Relaxed structures from a DFT study of SiOC(CF3)(CHC(CF3)(O)) adsorbed on Cu(111)

They can include metastable forms and reference structures, such as a clean host or a free molecule. Learned potentials proposed many of the starting structures, and made any amorphous part.

A slab (C5Cu100F6HO2Si), relaxed in rev-vdW-DF2 with the first 50 atoms held:
115
Lattice="12.7551 0 0 -6.3776 11.0463 0 0 0 25" pbc="T T F"
Cu 1.275 0.736 6
Cu 3.826 0.736 6
Cu 6.378 0.736 6
Cu 8.929 0.736 6
Cu 11.48 0.736 6
Cu 0 2.946 6
Cu 2.551 2.946 6
Cu 5.102 2.946 6
Cu 7.653 2.946 6
Cu 10.204 2.946 6
Cu -1.276 5.155 6
Cu 1.275 5.155 6
Cu 3.826 5.155 6
Cu 6.378 5.155 6
Cu 8.929 5.155 6
Cu -2.551 7.364 6
Cu 0 7.364 6
Cu 2.551 7.364 6
Cu 5.102 7.364 6
Cu 7.653 7.364 6
Cu -3.827 9.573 6
Cu -1.276 9.573 6
Cu 1.275 9.573 6
Cu 3.826 9.573 6
Cu 6.378 9.573 6
Cu 0 0 8.083
Cu 2.551 0 8.083
Cu 5.102 0 8.083
Cu 7.653 0 8.083
Cu 10.204 0 8.083
Cu -1.276 2.209 8.083
Cu 1.276 2.209 8.083
Cu 3.826 2.209 8.083
Cu 6.378 2.209 8.083
Cu 8.929 2.209 8.083
Cu -2.551 4.418 8.083
Cu 0 4.418 8.083
Cu 2.551 4.418 8.083
Cu 5.102 4.418 8.083
Cu 7.653 4.418 8.083
Cu -3.827 6.628 8.083
Cu -1.276 6.628 8.083
Cu 1.275 6.628 8.083
Cu 3.826 6.628 8.083
Cu 6.378 6.628 8.083
Cu -5.102 8.837 8.083
Cu -2.551 8.837 8.083
Cu 0 8.837 8.083
Cu 2.551 8.837 8.083
Cu 5.102 8.837 8.083
Cu 8.933 3.687 10.137
Cu -2.556 5.894 10.137
Cu 7.64 5.901 10.136
Cu 1.268 8.1 10.149
Cu -0.002 10.317 10.149
Cu 2.545 10.309 10.148
Cu -0.007 1.474 10.156
Cu 2.547 1.476 10.154
Cu 5.1 1.478 10.152
Cu 7.656 1.484 10.162
Cu 10.2 1.475 10.152
Cu -1.286 3.683 10.152
Cu 1.27 3.683 10.155
Cu 3.823 3.685 10.154
Cu 6.382 3.689 10.162
Cu -0.013 5.889 10.159
Cu 2.541 5.893 10.152
Cu 5.092 5.895 10.154
Cu -3.836 8.104 10.153
Cu -1.282 8.105 10.153
Cu 3.817 8.1 10.153
Cu 6.367 8.104 10.155
Cu -5.109 10.313 10.153
Cu -2.556 10.315 10.152
Cu 5.093 10.309 10.152
Cu 1.275 0.74 12.221
Cu 3.824 0.746 12.215
Cu 6.371 0.746 12.213
Cu 8.916 0.717 12.217
Cu 11.487 0.708 12.225
Cu 0.007 2.941 12.225
Cu 10.237 2.859 12.238
Cu 2.547 2.951 12.218
Cu 5.097 2.954 12.215
Cu 7.657 2.962 12.232
Cu -1.304 5.161 12.225
Cu 1.259 5.158 12.215
Cu 3.809 5.16 12.217
Cu 6.353 5.175 12.22
Cu 8.877 5.248 12.189
Cu -2.564 7.392 12.216
Cu -0.014 7.37 12.212
Cu 2.533 7.366 12.217
Cu 5.082 7.372 12.222
Cu 7.625 7.397 12.229
Cu -3.834 9.589 12.216
Cu -1.283 9.586 12.211
Cu 1.26 9.573 12.21
Cu 3.812 9.567 12.215
Cu 6.368 9.578 12.218
Si 9.686 4.132 13.989
O 8.461 3.735 15.148
O -1.985 4.899 15.095
F 5.849 4.684 15.725
F -1.102 7.53 15.724
C -2.417 5.612 16.138
C 8.168 4.564 16.156
C 9.05 5.514 16.648
C 6.767 4.378 16.681
C -1.387 6.581 16.658
F 6.545 3.095 17.048
F -0.224 5.955 16.953
H 8.746 6.154 17.472
F 6.53 5.17 17.75
F -1.82 7.214 17.769

A slab (C5Cu100F6HO2Si), relaxed in rev-vdW-DF2 with the first 50 atoms held:
115
Lattice="12.7551 0 0 -6.3776 11.0463 0 0 0 25" pbc="T T F"
Cu 1.275 0.736 6
Cu 3.826 0.736 6
Cu 6.378 0.736 6
Cu 8.929 0.736 6
Cu 11.48 0.736 6
Cu 0 2.946 6
Cu 2.551 2.946 6
Cu 5.102 2.946 6
Cu 7.653 2.946 6
Cu 10.204 2.946 6
Cu -1.276 5.155 6
Cu 1.275 5.155 6
Cu 3.826 5.155 6
Cu 6.378 5.155 6
Cu 8.929 5.155 6
Cu -2.551 7.364 6
Cu 0 7.364 6
Cu 2.551 7.364 6
Cu 5.102 7.364 6
Cu 7.653 7.364 6
Cu -3.827 9.573 6
Cu -1.276 9.573 6
Cu 1.275 9.573 6
Cu 3.826 9.573 6
Cu 6.378 9.573 6
Cu 0 0 8.083
Cu 2.551 0 8.083
Cu 5.102 0 8.083
Cu 7.653 0 8.083
Cu 10.204 0 8.083
Cu -1.276 2.209 8.083
Cu 1.276 2.209 8.083
Cu 3.826 2.209 8.083
Cu 6.378 2.209 8.083
Cu 8.929 2.209 8.083
Cu -2.551 4.418 8.083
Cu 0 4.418 8.083
Cu 2.551 4.418 8.083
Cu 5.102 4.418 8.083
Cu 7.653 4.418 8.083
Cu -3.827 6.628 8.083
Cu -1.276 6.628 8.083
Cu 1.275 6.628 8.083
Cu 3.826 6.628 8.083
Cu 6.378 6.628 8.083
Cu -5.102 8.837 8.083
Cu -2.551 8.837 8.083
Cu 0 8.837 8.083
Cu 2.551 8.837 8.083
Cu 5.102 8.837 8.083
Cu -0.007 1.472 10.149
Cu 2.547 1.481 10.149
Cu 2.544 5.899 10.15
Cu 5.095 5.894 10.142
Cu 3.817 8.095 10.136
Cu 6.38 8.107 10.135
Cu -5.104 10.317 10.149
Cu 5.095 1.481 10.152
Cu 7.648 1.474 10.154
Cu 10.198 1.472 10.152
Cu -1.282 3.684 10.152
Cu 1.268 3.686 10.152
Cu 3.821 3.696 10.16
Cu 6.373 3.686 10.156
Cu 8.923 3.684 10.154
Cu -2.558 5.896 10.153
Cu -0.008 5.897 10.154
Cu 7.648 5.897 10.155
Cu -3.832 8.108 10.153
Cu -1.285 8.109 10.153
Cu 1.266 8.103 10.15
Cu -2.556 10.32 10.153
Cu -0.008 10.316 10.153
Cu 2.546 10.302 10.162
Cu 5.094 10.303 10.159
Cu 1.268 0.75 12.211
Cu 6.363 0.75 12.217
Cu 8.918 0.737 12.215
Cu 11.468 0.738 12.212
Cu 3.814 0.752 12.217
Cu -0.015 2.945 12.212
Cu 7.645 2.947 12.218
Cu 10.193 2.944 12.215
Cu 2.54 2.959 12.213
Cu 5.091 2.958 12.216
Cu 1.243 5.148 12.216
Cu -1.297 5.152 12.215
Cu 3.818 5.179 12.232
Cu 6.384 5.156 12.226
Cu 8.922 5.155 12.221
Cu -2.566 7.371 12.217
Cu -0.052 7.371 12.225
Cu 2.434 7.368 12.235
Cu 5.184 7.374 12.189
Cu 7.672 7.372 12.228
Cu -3.832 9.588 12.217
Cu -1.295 9.588 12.22
Cu 1.243 9.591 12.223
Cu 3.816 9.563 12.228
Cu 6.387 9.588 12.213
Si 3.813 7.243 13.988
O 3.99 5.968 15.147
O 4.023 8.553 15.096
F 6.041 4.068 15.671
F 5.939 10.531 15.776
C 4.879 6.069 16.143
C 4.833 8.478 16.153
C 5.357 4.73 16.644
C 5.327 7.279 16.65
C 5.221 9.829 16.696
F 4.32 3.941 17.006
F 4.131 10.572 16.997
H 6.035 7.287 17.474
F 6.178 4.863 17.708
F 5.977 9.716 17.809

A slab (C5Cu100F6HO2Si), relaxed in rev-vdW-DF2 with the first 50 atoms held:
115
Lattice="12.7551 0 0 -6.3776 11.0463 0 0 0 25" pbc="T T F"
Cu 1.275 0.736 6
Cu 3.826 0.736 6
Cu 6.378 0.736 6
Cu 8.929 0.736 6
Cu 11.48 0.736 6
Cu 0 2.946 6
Cu 2.551 2.946 6
Cu 5.102 2.946 6
Cu 7.653 2.946 6
Cu 10.204 2.946 6
Cu -1.276 5.155 6
Cu 1.275 5.155 6
Cu 3.826 5.155 6
Cu 6.378 5.155 6
Cu 8.929 5.155 6
Cu -2.551 7.364 6
Cu 0 7.364 6
Cu 2.551 7.364 6
Cu 5.102 7.364 6
Cu 7.653 7.364 6
Cu -3.827 9.573 6
Cu -1.276 9.573 6
Cu 1.275 9.573 6
Cu 3.826 9.573 6
Cu 6.378 9.573 6
Cu 0 0 8.083
Cu 2.551 0 8.083
Cu 5.102 0 8.083
Cu 7.653 0 8.083
Cu 10.204 0 8.083
Cu -1.276 2.209 8.083
Cu 1.276 2.209 8.083
Cu 3.826 2.209 8.083
Cu 6.378 2.209 8.083
Cu 8.929 2.209 8.083
Cu -2.551 4.418 8.083
Cu 0 4.418 8.083
Cu 2.551 4.418 8.083
Cu 5.102 4.418 8.083
Cu 7.653 4.418 8.083
Cu -3.827 6.628 8.083
Cu -1.276 6.628 8.083
Cu 1.275 6.628 8.083
Cu 3.826 6.628 8.083
Cu 6.378 6.628 8.083
Cu -5.102 8.837 8.083
Cu -2.551 8.837 8.083
Cu 0 8.837 8.083
Cu 2.551 8.837 8.083
Cu 5.102 8.837 8.083
Cu 0.012 1.471 10.144
Cu 2.559 1.468 10.149
Cu 5.087 1.484 10.15
Cu 10.209 1.482 10.145
Cu -1.278 3.674 10.143
Cu 6.361 3.692 10.148
Cu 8.922 3.689 10.146
Cu -0.001 5.854 10.101
Cu 7.636 5.899 10.148
Cu -3.847 8.107 10.147
Cu -1.3 8.122 10.122
Cu -5.095 10.305 10.146
Cu 2.546 10.331 10.132
Cu 5.11 10.32 10.14
Cu 7.647 1.48 10.152
Cu 1.282 3.684 10.16
Cu 3.815 3.709 10.159
Cu -2.554 5.897 10.151
Cu 2.539 5.91 10.203
Cu 5.061 5.908 10.194
Cu 1.266 8.121 10.153
Cu 3.806 8.107 10.184
Cu 6.332 8.093 10.186
Cu -2.537 10.301 10.182
Cu -0.013 10.314 10.168
Cu -0.133 7.222 12.068
Cu 1.284 0.732 12.214
Cu 3.835 0.715 12.227
Cu 6.353 0.793 12.216
Cu 8.952 0.839 12.216
Cu 11.496 0.774 12.21
Cu -0.012 2.934 12.21
Cu 2.533 2.908 12.206
Cu 5.087 2.948 12.213
Cu 7.64 2.977 12.211
Cu 10.192 2.966 12.213
Cu -1.329 5.102 12.207
Cu 6.37 5.158 12.189
Cu 8.902 5.167 12.205
Cu -2.601 7.367 12.214
Cu 7.63 7.38 12.205
Cu -3.821 9.575 12.23
Cu 6.386 9.607 12.21
Cu 3.846 9.685 12.178
Cu 1.346 9.789 12.232
Cu 1.228 5.127 12.256
Cu 3.779 5.079 12.311
Cu 5.073 7.421 12.307
Cu 2.435 7.498 12.28
Cu -1.223 9.527 12.353
Si 0.625 8.373 13.803
O 3.727 7.084 13.888
C 3.553 5.796 14.271
F 5.92 5.612 14.75
C 2.247 5.373 14.815
H 2.179 4.311 15.06
C 4.674 5.285 15.192
C 1.197 6.13 15.235
O 1.077 7.483 15.166
F -1.163 5.865 15.329
F 4.636 3.94 15.354
F 0.058 4.147 15.919
C 0.006 5.497 15.927
F 4.558 5.841 16.425
F -0.072 5.904 17.215

A slab (C5Cu100F6HO2Si), relaxed in rev-vdW-DF2 with the first 50 atoms held:
115
Lattice="12.7551 0 0 -6.3776 11.0463 0 0 0 25" pbc="T T F"
Cu 1.275 0.736 6
Cu 3.826 0.736 6
Cu 6.378 0.736 6
Cu 8.929 0.736 6
Cu 11.48 0.736 6
Cu 0 2.946 6
Cu 2.551 2.946 6
Cu 5.102 2.946 6
Cu 7.653 2.946 6
Cu 10.204 2.946 6
Cu -1.276 5.155 6
Cu 1.275 5.155 6
Cu 3.826 5.155 6
Cu 6.378 5.155 6
Cu 8.929 5.155 6
Cu -2.551 7.364 6
Cu 0 7.364 6
Cu 2.551 7.364 6
Cu 5.102 7.364 6
Cu 7.653 7.364 6
Cu -3.827 9.573 6
Cu -1.276 9.573 6
Cu 1.275 9.573 6
Cu 3.826 9.573 6
Cu 6.378 9.573 6
Cu 0 0 8.083
Cu 2.551 0 8.083
Cu 5.102 0 8.083
Cu 7.653 0 8.083
Cu 10.204 0 8.083
Cu -1.276 2.209 8.083
Cu 1.276 2.209 8.083
Cu 3.826 2.209 8.083
Cu 6.378 2.209 8.083
Cu 8.929 2.209 8.083
Cu -2.551 4.418 8.083
Cu 0 4.418 8.083
Cu 2.551 4.418 8.083
Cu 5.102 4.418 8.083
Cu 7.653 4.418 8.083
Cu -3.827 6.628 8.083
Cu -1.276 6.628 8.083
Cu 1.275 6.628 8.083
Cu 3.826 6.628 8.083
Cu 6.378 6.628 8.083
Cu -5.102 8.837 8.083
Cu -2.551 8.837 8.083
Cu 0 8.837 8.083
Cu 2.551 8.837 8.083
Cu 5.102 8.837 8.083
Cu -0.007 1.472 10.149
Cu 10.201 1.479 10.149
Cu 0.003 5.895 10.131
Cu -1.291 8.111 10.133
Cu 1.269 8.102 10.143
Cu 5.093 10.309 10.149
Cu 2.542 1.472 10.152
Cu 5.095 1.476 10.153
Cu 7.648 1.477 10.151
Cu -1.273 3.694 10.162
Cu 1.271 3.683 10.151
Cu 3.82 3.683 10.155
Cu 6.373 3.685 10.154
Cu 8.926 3.687 10.152
Cu -2.547 5.899 10.162
Cu 2.54 5.892 10.156
Cu 5.096 5.892 10.155
Cu 7.649 5.895 10.154
Cu -3.837 8.104 10.154
Cu 3.812 8.098 10.159
Cu 6.366 8.102 10.152
Cu -5.113 10.309 10.152
Cu -2.563 10.313 10.155
Cu -0.01 10.313 10.154
Cu 2.544 10.313 10.152
Cu 1.261 0.73 12.215
Cu 3.816 0.74 12.218
Cu 8.921 0.748 12.211
Cu 11.463 0.735 12.211
Cu 6.37 0.751 12.216
Cu -0.012 2.926 12.217
Cu 2.559 2.918 12.225
Cu 5.102 2.948 12.221
Cu 7.649 2.954 12.215
Cu 10.196 2.954 12.212
Cu 1.313 5.07 12.237
Cu 3.834 5.15 12.225
Cu -1.275 5.17 12.232
Cu 6.373 5.16 12.218
Cu 8.921 5.163 12.214
Cu -2.579 7.386 12.222
Cu 2.52 7.365 12.23
Cu 5.083 7.367 12.216
Cu 7.634 7.37 12.217
Cu -0.061 7.455 12.185
Cu -3.848 9.581 12.222
Cu -1.305 9.606 12.229
Cu 1.263 9.6 12.214
Cu 3.81 9.576 12.213
Cu 6.358 9.575 12.217
Si 0.577 6.245 13.988
O -0.632 5.727 15.116
O 1.567 7.09 15.124
F -3.331 6.471 15.636
F 2.236 9.755 15.812
C -1.019 6.519 16.123
C 1.056 7.742 16.172
C -2.413 6.214 16.609
C -0.23 7.529 16.649
C 1.992 8.781 16.731
F -2.545 4.909 16.942
F 3.189 8.242 17.062
H -0.605 8.13 17.474
F -2.737 6.96 17.687
F 1.475 9.371 17.831
